Mn6BGe2 (P-62m)

The starting structure is a guess, made by putting other elements into another crystal's structure, and relaxing or resizing it with learned potentials.

Method
r2SCAN: meta-GGA DFT (VASP), gave the structure
PBEsol: plane-wave DFT (GPAW), relaxed for itself
SevenNet-l3i5: machine-learned potential, relaxed for itself

Computing times, on virtual CPUs of a shared AMD EPYC server
Method | k-points | One run
r2SCAN (VASP) | 6×6×11 | not given
r2SCAN (GPAW) | 6×6×11 | 2.5 min on 8 CPUs
PBEsol (GPAW) | 6×6×11 | 1.8 min on 8 CPUs
TM (VASP) | 6×6×11 | not given
SevenNet-l3i5 | n/a | 1 s on 1 CPU
PBEsol+DMFT (w2dynamics) | 10×6×6 | not given
One run is the wall time to compute the 9-atom cell from scratch, at fixed geometry with those k-points, plus any analysis of its bands, orbitals and charges, which differs between methods. DMFT's k-points and times are for primitive cells, which can have fewer atoms, and one run covers its bands and all the iterations of its loop.

r2SCAN tends to overstate a metal's moments. The formation energy's elemental references include antiferromagnetic fcc Mn. The spins were started parallel, and another order may lie lower. The k-mesh alone can make changes of about 3% in the density of states, so its trend here is hardly resolved.

Structure
data_Mn6BGe2
_symmetry_space_group_name_H-M 'P-62m'
_symmetry_Int_Tables_number 189
_cell_length_a 6.471
_cell_length_b 6.471
_cell_length_c 3.177
_cell_angle_alpha 90
_cell_angle_beta 90
_cell_angle_gamma 120
loop_
_atom_site_label
_atom_site_fract_x
_atom_site_fract_y
_atom_site_fract_z
B1 0 0 0.5
Mn1 0 0.2346 0
Mn2 0 0.6108 0.5
Ge1 0.3333 0.6667 0

Stability
At 0 K, SevenNet-l3i5 finds it unstable, with imaginary vibration in a supercell of 18 atoms (down to 39i cm⁻¹).

Properties
Formation energy (eV/atom): r2SCAN gives −0.233, PBEsol gives −0.196, SevenNet-l3i5 gives −0.168
Spin moment per atom (μB): r2SCAN gives 2.09, PBEsol gives 0.79
Volume per atom (Å³): r2SCAN gives 12.80, PBEsol gives 11.11, SevenNet-l3i5 gives 11.38
Bulk modulus (GPa): SevenNet-l3i5 gives 149

It has no band gap in r2SCAN, and the states at the Fermi level are mainly Mn d. Dynamical mean-field theory (PBEsol+DMFT in w2dynamics; U = 6 eV and J = 0.76 eV on Mn d) describes the paramagnet at 600 K. Such results depend on U and J. The paramagnet is a bad metal, in which d electrons of Mn scatter too strongly to form quasiparticles, so it has no mass enhancement. It has unscreened d moments of up to 2.9 μB.